Relaxed crystal structures

Bi4Te5S (Cm), relaxed in HSE06+D3:
{"group": "Cm", "cell": {"a": 20.037, "b": 4.263, "c": 7.369, "beta": 97.14}, "sites": [["Bi", "2a", 0, 0, 0], ["Bi", "2a", 0.2075, 0, 0.4117], ["Bi", "2a", 0.4977, 0, 0.5208], ["Bi", "2a", 0.7013, 0, 0.9118], ["Te", "2a", 0.1021, 0, 0.7059], ["Te", "2a", 0.2906, 0, 0.0988], ["Te", "2a", 0.5985, 0, 0.2119], ["Te", "2a", 0.7923, 0, 0.6145], ["Te", "2a", 0.9136, 0, 0.3133], ["S", "2a", 0.433, 0, 0.8201]]}

Bi4Te5S (R-3m), relaxed in HSE06+D3:
{"group": "R-3m", "cell": {"a": 4.255, "c": 59.094}, "sites": [["S", "3a", 0, 0, 0], ["Te", "3b", 0, 0, 0.5], ["Te", "6c", 0, 0, 0.1029], ["Te", "6c", 0, 0, 0.3908], ["Bi", "6c", 0, 0, 0.2011], ["Bi", "6c", 0, 0, 0.3052]]}
